Relaxed structures: Cmcm ZrSi2(010) on P63/mmc InSe(0001)

8 cells of ZrSi2(010) on 7 of InSe(0001), with [001] along [1-100]; the film is strained by −4.3% and −4.8% in the plane and +4.4% along its normal. The learned potential PET-MAD placed the film on the substrate, for up to three pairs of terminations. DFT then relaxed up to 6 Å on each side of the interface, with the rest of the substrate held and the rest of the film rigid, and the same atoms of each slab alone.

The strained slab of Cmcm ZrSi2(010) alone (64 Si and 32 Zr atoms), relaxed in r2SCAN+rVV10:
96
Lattice="0 6.9726 0 -14.0897 -3.4863 0 0 0 26.88" pbc="T T F"
Si -11.581 -0.941 5.586
Si -4.536 -0.941 5.582
Si -11.581 2.545 5.586
Si -4.536 2.545 5.584
Zr -13.167 -2.684 6.803
Zr -13.167 0.803 6.803
Zr -9.994 0.802 6.803
Zr -6.121 0.802 6.803
Zr -2.95 0.802 6.802
Zr -9.994 4.289 6.803
Zr -6.121 4.289 6.803
Zr -2.95 4.289 6.802
Si -8.058 -0.94 7.555
Si -8.058 2.546 7.554
Si -1.014 2.546 7.554
Si -1.014 6.032 7.555
Si -11.581 -2.684 8.937
Si -11.581 0.803 8.937
Si -4.536 0.802 8.937
Si -4.536 4.29 8.937
Si -8.058 0.803 9.115
Si -1.014 0.803 9.115
Si -8.058 4.289 9.115
Si -1.014 4.289 9.115
Zr -13.325 -0.942 10.032
Zr -9.836 -0.939 10.031
Zr -6.281 -0.941 10.032
Zr -13.325 2.545 10.031
Zr -9.836 2.547 10.031
Zr -6.28 2.545 10.032
Zr -2.791 2.547 10.032
Zr -2.791 6.033 10.032
Si -13.342 -2.683 12.22
Si -11.58 -0.941 12.217
Si -8.058 -0.941 12.217
Si -4.535 -0.941 12.217
Si -13.342 0.803 12.22
Si -9.82 0.803 12.22
Si -6.297 0.803 12.22
Si -2.775 0.803 12.22
Si -11.58 2.545 12.217
Si -8.058 2.545 12.217
Si -4.535 2.545 12.217
Si -1.013 2.545 12.217
Si -9.82 4.289 12.22
Si -6.297 4.289 12.22
Si -2.775 4.289 12.22
Si -1.013 6.032 12.217
Zr -11.582 -2.684 14.403
Zr -11.582 0.802 14.403
Zr -8.06 0.802 14.403
Zr -4.537 0.802 14.403
Zr -1.015 0.802 14.403
Zr -8.06 4.289 14.403
Zr -4.537 4.289 14.403
Zr -1.015 4.289 14.403
Si -13.343 -0.94 15.316
Si -9.821 -0.94 15.316
Si -6.298 -0.94 15.316
Si -13.343 2.546 15.316
Si -9.821 2.546 15.316
Si -6.298 2.546 15.316
Si -2.776 2.546 15.316
Si -2.776 6.033 15.316
Si -13.343 -2.68 16.863
Si -13.343 0.806 16.863
Si -9.821 0.806 16.863
Si -6.298 0.806 16.863
Si -2.776 0.806 16.863
Si -9.821 4.292 16.863
Si -6.298 4.292 16.863
Si -2.776 4.292 16.863
Zr -11.581 -0.937 17.706
Zr -8.058 -0.937 17.706
Zr -4.536 -0.937 17.706
Zr -11.581 2.549 17.706
Zr -8.058 2.549 17.706
Zr -4.536 2.549 17.706
Zr -1.013 2.549 17.706
Zr -1.013 6.035 17.706
Si -11.579 -2.679 19.947
Si -13.342 -0.94 19.945
Si -9.82 -0.94 19.945
Si -6.297 -0.94 19.945
Si -11.579 0.807 19.947
Si -8.057 0.807 19.947
Si -4.534 0.807 19.947
Si -1.012 0.807 19.947
Si -13.342 2.546 19.945
Si -9.82 2.546 19.945
Si -6.297 2.546 19.945
Si -2.775 2.546 19.945
Si -8.057 4.294 19.947
Si -4.534 4.294 19.947
Si -1.012 4.294 19.947
Si -2.775 6.032 19.945

The interface (42 In, 42 Se, 64 Si and 32 Zr atoms), relaxed in r2SCAN+rVV10:
180
Lattice="0 6.9726 0 -14.0897 -3.4863 0 0 0 51.84" pbc="T T F"
Se -14.083 -1.156 6.607
Se -10.058 -1.156 6.607
Se -6.032 -1.156 6.607
Se -12.07 2.33 6.607
Se -8.045 2.33 6.607
Se -4.019 2.33 6.607
Se -2.006 5.816 6.607
In -12.071 -2.317 7.876
In -14.084 1.17 7.876
In -10.058 1.17 7.876
In -6.033 1.17 7.876
In -2.007 1.17 7.876
In -8.045 4.656 7.876
In -4.02 4.656 7.876
In -12.077 -2.324 10.674
In -10.064 1.162 10.674
In -6.038 1.162 10.674
In -2.013 1.162 10.674
In -8.051 4.648 10.674
In -4.026 4.648 10.674
In 0 4.648 10.674
Se -10.064 -1.162 11.942
Se -6.038 -1.162 11.942
Se -12.077 2.324 11.942
Se -8.051 2.324 11.942
Se -4.026 2.324 11.942
Se 0 2.324 11.942
Se -2.013 5.81 11.942
Se -12.077 -2.324 15.071
Se -10.064 1.162 15.071
Se -6.038 1.162 15.071
Se -2.013 1.162 15.071
Se -8.051 4.648 15.071
Se -4.026 4.648 15.071
Se 0 4.648 15.071
In -10.064 -1.162 16.338
In -6.038 -1.162 16.338
In -12.077 2.324 16.338
In -8.051 2.324 16.338
In -4.026 2.324 16.338
In 0 2.324 16.338
In -2.013 5.81 16.338
In -10.064 -1.162 19.129
In -6.038 -1.162 19.129
In -12.077 2.324 19.129
In -8.051 2.324 19.129
In -4.026 2.324 19.129
In 0 2.324 19.129
In -2.013 5.81 19.129
Se -12.077 -2.324 20.397
Se -10.064 1.162 20.397
Se -6.038 1.162 20.397
Se -2.013 1.162 20.397
Se -8.051 4.648 20.397
Se -4.026 4.648 20.397
Se 0 4.648 20.397
Se -10.064 -1.162 23.526
Se -6.038 -1.162 23.526
Se -12.077 2.324 23.526
Se -8.051 2.324 23.526
Se -4.026 2.324 23.526
Se 0 2.324 23.526
Se -2.013 5.81 23.526
In -12.075 -2.32 24.786
In -10.064 1.16 24.767
In -6.042 1.16 24.783
In -2.014 1.161 24.808
In -8.05 4.648 24.807
In -4.026 4.648 24.787
In -0.003 4.646 24.77
In -14.038 1.039 27.548
In -10.042 1.038 27.547
In -12.032 -2.3 27.587
In -6.031 1.044 27.582
In -1.98 1.216 27.63
In -3.889 4.509 27.573
In -7.971 4.667 27.627
Se -12.036 2.285 28.845
Se -10.024 -1.206 28.938
Se -8.092 2.266 28.878
Se -1.875 5.781 28.887
Se -14.027 -1.193 28.958
Se -5.831 -1.249 28.959
Se -4.118 2.242 28.986
Si -12.04 2.205 31.323
Si -8.474 2.208 31.361
Si -4.965 2.203 31.446
Si -5.033 5.694 31.422
Si -1.516 5.697 31.36
Si -12.041 -1.292 31.975
Si -8.491 -1.287 31.955
Si -1.505 2.197 31.958
Zr -13.811 -3.067 32.505
Zr -3.264 0.433 32.523
Zr -13.809 0.494 32.492
Zr -10.274 0.494 32.491
Zr -6.738 0.489 32.518
Zr -10.272 3.904 32.504
Zr -6.731 3.922 32.522
Zr -3.256 3.976 32.515
Si -13.807 -1.285 34.682
Si -10.278 -1.286 34.682
Si -6.756 -1.285 34.689
Si -1.482 0.45 34.672
Si -12.042 0.465 34.662
Si -8.514 0.466 34.67
Si -4.998 0.459 34.678
Si -13.805 2.199 34.684
Si -10.28 2.199 34.684
Si -6.754 2.201 34.696
Si -3.239 2.203 34.688
Si -12.042 3.935 34.666
Si -8.514 3.935 34.671
Si -4.996 3.945 34.676
Si -1.48 3.953 34.668
Si -3.241 5.688 34.695
Zr -12.043 -1.286 36.873
Zr -8.52 -1.286 36.873
Zr -12.043 2.2 36.873
Zr -8.52 2.2 36.873
Zr -4.998 2.2 36.873
Zr -1.475 2.2 36.873
Zr -4.998 5.686 36.873
Zr -1.475 5.686 36.873
Si -13.804 -3.029 37.786
Si -13.804 0.458 37.786
Si -10.281 0.458 37.786
Si -6.759 0.458 37.786
Si -3.237 0.458 37.786
Si -10.281 3.944 37.786
Si -6.759 3.944 37.786
Si -3.237 3.944 37.786
Si -13.802 -1.284 39.321
Si -10.28 -1.284 39.321
Si -6.757 -1.284 39.321
Si -13.802 2.202 39.321
Si -10.28 2.202 39.321
Si -6.757 2.202 39.321
Si -3.235 2.202 39.321
Si -3.235 5.688 39.321
Zr -12.041 0.459 40.234
Zr -8.519 0.459 40.234
Zr -4.996 0.459 40.234
Zr -1.474 0.459 40.234
Zr -12.041 3.945 40.234
Zr -8.519 3.945 40.234
Zr -4.996 3.945 40.234
Zr -1.474 3.945 40.234
Si -13.803 -3.027 42.411
Si -12.041 -1.284 42.419
Si -8.518 -1.284 42.419
Si -13.803 0.459 42.411
Si -10.28 0.459 42.411
Si -6.758 0.459 42.411
Si -3.235 0.459 42.411
Si -12.041 2.202 42.419
Si -8.518 2.202 42.419
Si -4.996 2.202 42.419
Si -1.474 2.202 42.419
Si -10.28 3.945 42.411
Si -6.758 3.945 42.411
Si -3.235 3.945 42.411
Si -4.996 5.688 42.419
Si -1.474 5.688 42.419
Zr -13.804 -1.285 44.573
Zr -10.281 -1.285 44.573
Zr -6.759 -1.285 44.573
Zr -13.804 2.201 44.573
Zr -10.281 2.201 44.573
Zr -6.759 2.201 44.573
Zr -3.236 2.201 44.573
Zr -3.236 5.688 44.573
Si -12.043 0.457 45.324
Si -8.52 0.457 45.324
Si -4.998 0.457 45.324
Si -1.475 0.457 45.324
Si -12.043 3.944 45.324
Si -8.52 3.944 45.324
Si -4.998 3.944 45.324
Si -1.475 3.944 45.324

The strained slab of Cmcm ZrSi2(010) alone (64 Si and 32 Zr atoms), relaxed in r2SCAN+rVV10:
96
Lattice="0 6.9726 0 -14.0897 -3.4863 0 0 0 26.88" pbc="T T F"
Si -8.525 -1.313 6.628
Si -12.041 2.173 6.649
Si -5.009 2.173 6.649
Si -1.463 2.173 6.673
Si -1.496 5.659 6.673
Si -12.061 -1.313 6.767
Si -8.525 2.173 6.766
Si -4.989 5.66 6.766
Zr -13.815 -3.072 7.498
Zr -13.815 0.445 7.498
Zr -10.286 0.427 7.498
Zr -6.763 0.427 7.497
Zr -3.235 0.446 7.498
Zr -10.286 3.92 7.496
Zr -6.763 3.92 7.497
Zr -3.234 3.901 7.498
Si -13.809 -1.313 9.682
Si -10.286 -1.313 9.686
Si -6.763 -1.313 9.686
Si -12.047 0.429 9.668
Si -8.525 0.432 9.668
Si -5.002 0.429 9.668
Si -1.48 0.43 9.67
Si -13.809 2.173 9.69
Si -10.287 2.173 9.683
Si -6.763 2.173 9.683
Si -3.24 2.173 9.689
Si -12.048 3.918 9.668
Si -8.524 3.915 9.668
Si -5.002 3.918 9.668
Si -1.48 3.916 9.67
Si -3.24 5.66 9.682
Zr -12.047 -1.313 11.871
Zr -8.525 -1.313 11.871
Zr -12.047 2.173 11.871
Zr -8.525 2.173 11.871
Zr -5.002 2.173 11.871
Zr -1.48 2.173 11.871
Zr -5.002 5.66 11.871
Zr -1.48 5.66 11.871
Si -13.808 -3.056 12.784
Si -13.808 0.431 12.784
Si -10.286 0.431 12.784
Si -6.763 0.431 12.784
Si -3.241 0.431 12.784
Si -10.286 3.917 12.784
Si -6.763 3.917 12.784
Si -3.241 3.917 12.784
Si -13.807 -1.311 14.319
Si -10.284 -1.311 14.319
Si -6.762 -1.311 14.319
Si -13.807 2.175 14.319
Si -10.284 2.175 14.319
Si -6.762 2.175 14.319
Si -3.24 2.175 14.319
Si -3.24 5.661 14.319
Zr -12.046 0.432 15.232
Zr -8.523 0.432 15.232
Zr -5.001 0.432 15.232
Zr -1.479 0.432 15.232
Zr -12.046 3.918 15.232
Zr -8.523 3.918 15.232
Zr -5.001 3.918 15.232
Zr -1.479 3.918 15.232
Si -13.807 -3.054 17.409
Si -12.045 -1.311 17.417
Si -8.523 -1.311 17.417
Si -13.807 0.432 17.409
Si -10.284 0.432 17.409
Si -6.762 0.432 17.409
Si -3.24 0.432 17.409
Si -12.045 2.175 17.417
Si -8.523 2.175 17.417
Si -5 2.175 17.417
Si -1.478 2.175 17.417
Si -10.284 3.918 17.409
Si -6.762 3.918 17.409
Si -3.24 3.918 17.409
Si -5 5.661 17.417
Si -1.478 5.661 17.417
Zr -13.808 -1.312 19.571
Zr -10.286 -1.312 19.571
Zr -6.763 -1.312 19.571
Zr -13.808 2.174 19.571
Zr -10.286 2.174 19.571
Zr -6.763 2.174 19.571
Zr -3.241 2.174 19.571
Zr -3.241 5.661 19.571
Si -12.047 0.431 20.322
Si -8.525 0.431 20.322
Si -5.002 0.431 20.322
Si -1.48 0.431 20.322
Si -12.047 3.917 20.322
Si -8.525 3.917 20.322
Si -5.002 3.917 20.322
Si -1.48 3.917 20.322

The interface (42 In, 42 Se, 64 Si and 32 Zr atoms), relaxed in r2SCAN+rVV10:
180
Lattice="0 6.9726 0 -14.0897 -3.4863 0 0 0 51.84" pbc="T T F"
Se -14.083 -1.156 6.659
Se -10.058 -1.156 6.659
Se -6.032 -1.156 6.659
Se -12.07 2.33 6.659
Se -8.045 2.33 6.659
Se -4.019 2.33 6.659
Se -2.006 5.816 6.659
In -12.071 -2.317 7.928
In -14.084 1.17 7.928
In -10.058 1.17 7.928
In -6.033 1.17 7.928
In -2.007 1.17 7.928
In -8.045 4.656 7.928
In -4.02 4.656 7.928
In -12.077 -2.324 10.726
In -10.064 1.162 10.726
In -6.038 1.162 10.726
In -2.013 1.162 10.726
In -8.051 4.648 10.726
In -4.026 4.648 10.726
In 0 4.648 10.726
Se -10.064 -1.162 11.994
Se -6.038 -1.162 11.994
Se -12.077 2.324 11.994
Se -8.051 2.324 11.994
Se -4.026 2.324 11.994
Se 0 2.324 11.994
Se -2.013 5.81 11.994
Se -12.077 -2.324 15.123
Se -10.064 1.162 15.123
Se -6.038 1.162 15.123
Se -2.013 1.162 15.123
Se -8.051 4.648 15.123
Se -4.026 4.648 15.123
Se 0 4.648 15.123
In -10.064 -1.162 16.39
In -6.038 -1.162 16.39
In -12.077 2.324 16.39
In -8.051 2.324 16.39
In -4.026 2.324 16.39
In 0 2.324 16.39
In -2.013 5.81 16.39
In -10.064 -1.162 19.181
In -6.038 -1.162 19.181
In -12.077 2.324 19.181
In -8.051 2.324 19.181
In -4.026 2.324 19.181
In 0 2.324 19.181
In -2.013 5.81 19.181
Se -12.077 -2.324 20.449
Se -10.064 1.162 20.449
Se -6.038 1.162 20.449
Se -2.013 1.162 20.449
Se -8.051 4.648 20.449
Se -4.026 4.648 20.449
Se 0 4.648 20.449
Se -10.064 -1.162 23.578
Se -6.038 -1.162 23.578
Se -12.077 2.324 23.578
Se -8.051 2.324 23.578
Se -4.026 2.324 23.578
Se 0 2.324 23.578
Se -2.013 5.81 23.578
In -12.076 -2.325 24.841
In -10.064 1.161 24.842
In -6.039 1.161 24.841
In -2.013 1.162 24.841
In -8.052 4.648 24.842
In -4.026 4.649 24.842
In 0.001 4.648 24.843
In -12.076 -2.328 27.628
In -10.062 1.158 27.63
In -6.042 1.158 27.627
In -2.015 1.161 27.627
In -8.057 4.644 27.63
In -4.03 4.649 27.629
In 0.001 4.647 27.63
Se -14.087 -1.166 28.896
Se -10.066 -1.165 28.907
Se -6.047 -1.166 28.902
Se -12.072 2.321 28.903
Se -8.052 2.32 28.906
Se -4.032 2.323 28.893
Se -2.014 5.809 28.894
Si -5.642 2.253 32.142
Si -2.055 2.253 32.098
Si -12.558 -1.233 32.15
Si -9.014 -1.234 32.208
Si -10.879 0.524 32.185
Si -7.329 0.498 32.185
Si -3.807 0.481 32.168
Si -0.314 0.48 32.18
Si -9.195 2.253 32.193
Si -10.875 3.991 32.189
Si -7.328 4.014 32.187
Si -3.811 4.033 32.174
Si -0.32 4.031 32.169
Si -5.515 -1.23 32.276
Si -12.707 2.252 32.264
Si -2.068 5.742 32.327
Zr -10.851 -1.232 34.446
Zr -7.361 2.254 34.437
Zr -3.829 2.254 34.408
Zr -0.29 2.254 34.409
Zr -7.337 -1.233 34.502
Zr -10.877 2.255 34.489
Zr -0.3 5.741 34.546
Zr -3.822 5.741 34.55
Si -12.623 -2.965 35.317
Si -12.623 0.501 35.316
Si -9.106 0.512 35.32
Si -5.588 0.522 35.315
Si -2.06 0.526 35.311
Si -9.107 3.996 35.321
Si -5.588 3.986 35.315
Si -2.06 3.983 35.311
Si -12.628 -1.232 36.855
Si -9.105 -1.232 36.855
Si -5.583 -1.232 36.855
Si -12.628 2.254 36.855
Si -9.105 2.254 36.855
Si -5.583 2.254 36.855
Si -2.061 2.254 36.855
Si -2.061 5.741 36.855
Zr -10.867 0.511 37.769
Zr -7.345 0.511 37.769
Zr -3.822 0.511 37.769
Zr -0.3 0.511 37.769
Zr -10.867 3.998 37.769
Zr -7.345 3.998 37.769
Zr -3.822 3.998 37.769
Zr -0.3 3.998 37.769
Si -12.628 -2.977 39.952
Si -10.867 -1.233 39.954
Si -7.345 -1.233 39.954
Si -12.628 0.509 39.952
Si -9.105 0.509 39.952
Si -5.583 0.509 39.952
Si -2.06 0.509 39.952
Si -10.867 2.253 39.954
Si -7.345 2.253 39.954
Si -3.822 2.253 39.954
Si -0.3 2.253 39.954
Si -9.105 3.995 39.952
Si -5.583 3.995 39.952
Si -2.06 3.995 39.952
Si -3.822 5.739 39.954
Si -0.3 5.739 39.954
Zr -12.63 -1.233 42.11
Zr -9.107 -1.233 42.11
Zr -5.585 -1.233 42.11
Zr -12.63 2.253 42.11
Zr -9.107 2.253 42.11
Zr -5.585 2.253 42.11
Zr -2.062 2.253 42.11
Zr -2.062 5.739 42.11
Si -10.869 0.51 43.096
Si -7.346 0.51 43.096
Si -3.824 0.51 43.096
Si -0.302 0.51 43.096
Si -10.869 3.997 43.096
Si -7.346 3.997 43.096
Si -3.824 3.997 43.096
Si -0.302 3.997 43.096
Si -10.872 -1.232 44.752
Si -7.35 -1.232 44.752
Si -10.872 2.254 44.752
Si -7.35 2.254 44.752
Si -3.827 2.254 44.752
Si -0.305 2.254 44.752
Si -3.827 5.741 44.752
Si -0.305 5.741 44.752
Zr -12.634 -2.974 45.213
Zr -12.634 0.513 45.213
Zr -9.112 0.513 45.213
Zr -5.59 0.513 45.213
Zr -2.067 0.513 45.213
Zr -9.112 3.999 45.213
Zr -5.59 3.999 45.213
Zr -2.067 3.999 45.213

The strained slab of Cmcm ZrSi2(010) alone (64 Si and 32 Zr atoms), relaxed in r2SCAN+rVV10:
96
Lattice="0 6.9726 0 -14.0897 -3.4863 0 0 0 26.88" pbc="T T F"
Si -12.629 -1.234 6.928
Si -9.108 -1.233 6.926
Si -5.584 -1.233 6.927
Si -10.868 0.509 6.868
Si -7.347 0.511 6.866
Si -3.824 0.509 6.866
Si -0.301 0.51 6.867
Si -12.63 2.253 6.924
Si -9.107 2.253 6.927
Si -5.587 2.253 6.926
Si -2.062 2.253 6.924
Si -10.868 3.997 6.865
Si -7.346 3.996 6.867
Si -3.824 3.997 6.867
Si -0.301 3.996 6.865
Si -2.064 5.739 6.928
Zr -10.869 -1.233 9.206
Zr -7.347 -1.233 9.204
Zr -10.869 2.253 9.204
Zr -7.347 2.253 9.206
Zr -3.824 2.253 9.204
Zr -0.302 2.253 9.205
Zr -3.824 5.739 9.206
Zr -0.302 5.739 9.205
Si -12.63 -2.977 10.032
Si -12.63 0.51 10.032
Si -9.108 0.51 10.032
Si -5.585 0.51 10.032
Si -2.063 0.51 10.032
Si -9.108 3.996 10.032
Si -5.585 3.996 10.032
Si -2.063 3.996 10.032
Si -12.63 -1.233 11.576
Si -9.108 -1.233 11.576
Si -5.585 -1.233 11.576
Si -12.63 2.253 11.576
Si -9.108 2.253 11.576
Si -5.585 2.253 11.576
Si -2.063 2.253 11.576
Si -2.063 5.74 11.576
Zr -10.869 0.511 12.489
Zr -7.347 0.511 12.489
Zr -3.824 0.511 12.489
Zr -0.302 0.511 12.489
Zr -10.869 3.997 12.489
Zr -7.347 3.997 12.489
Zr -3.824 3.997 12.489
Zr -0.302 3.997 12.489
Si -12.63 -2.978 14.672
Si -10.869 -1.234 14.675
Si -7.347 -1.234 14.675
Si -12.63 0.508 14.672
Si -9.107 0.508 14.672
Si -5.585 0.508 14.672
Si -2.063 0.508 14.672
Si -10.869 2.252 14.675
Si -7.347 2.252 14.675
Si -3.824 2.252 14.675
Si -0.302 2.252 14.675
Si -9.107 3.995 14.672
Si -5.585 3.995 14.672
Si -2.062 3.995 14.672
Si -3.824 5.738 14.675
Si -0.302 5.738 14.675
Zr -12.632 -1.234 16.831
Zr -9.109 -1.234 16.831
Zr -5.587 -1.234 16.831
Zr -12.632 2.252 16.831
Zr -9.109 2.252 16.831
Zr -5.587 2.252 16.831
Zr -2.064 2.252 16.831
Zr -2.064 5.739 16.831
Si -10.871 0.51 17.817
Si -7.349 0.51 17.817
Si -3.826 0.51 17.817
Si -0.304 0.51 17.817
Si -10.871 3.996 17.817
Si -7.349 3.996 17.817
Si -3.826 3.996 17.817
Si -0.304 3.996 17.817
Si -10.874 -1.233 19.473
Si -7.352 -1.233 19.473
Si -10.874 2.253 19.473
Si -7.352 2.253 19.473
Si -3.829 2.253 19.473
Si -0.307 2.253 19.473
Si -3.829 5.74 19.473
Si -0.307 5.74 19.473
Zr -12.636 -2.974 19.934
Zr -12.636 0.512 19.934
Zr -9.114 0.512 19.934
Zr -5.592 0.512 19.934
Zr -2.069 0.512 19.934
Zr -9.114 3.998 19.934
Zr -5.592 3.998 19.934
Zr -2.069 3.998 19.934
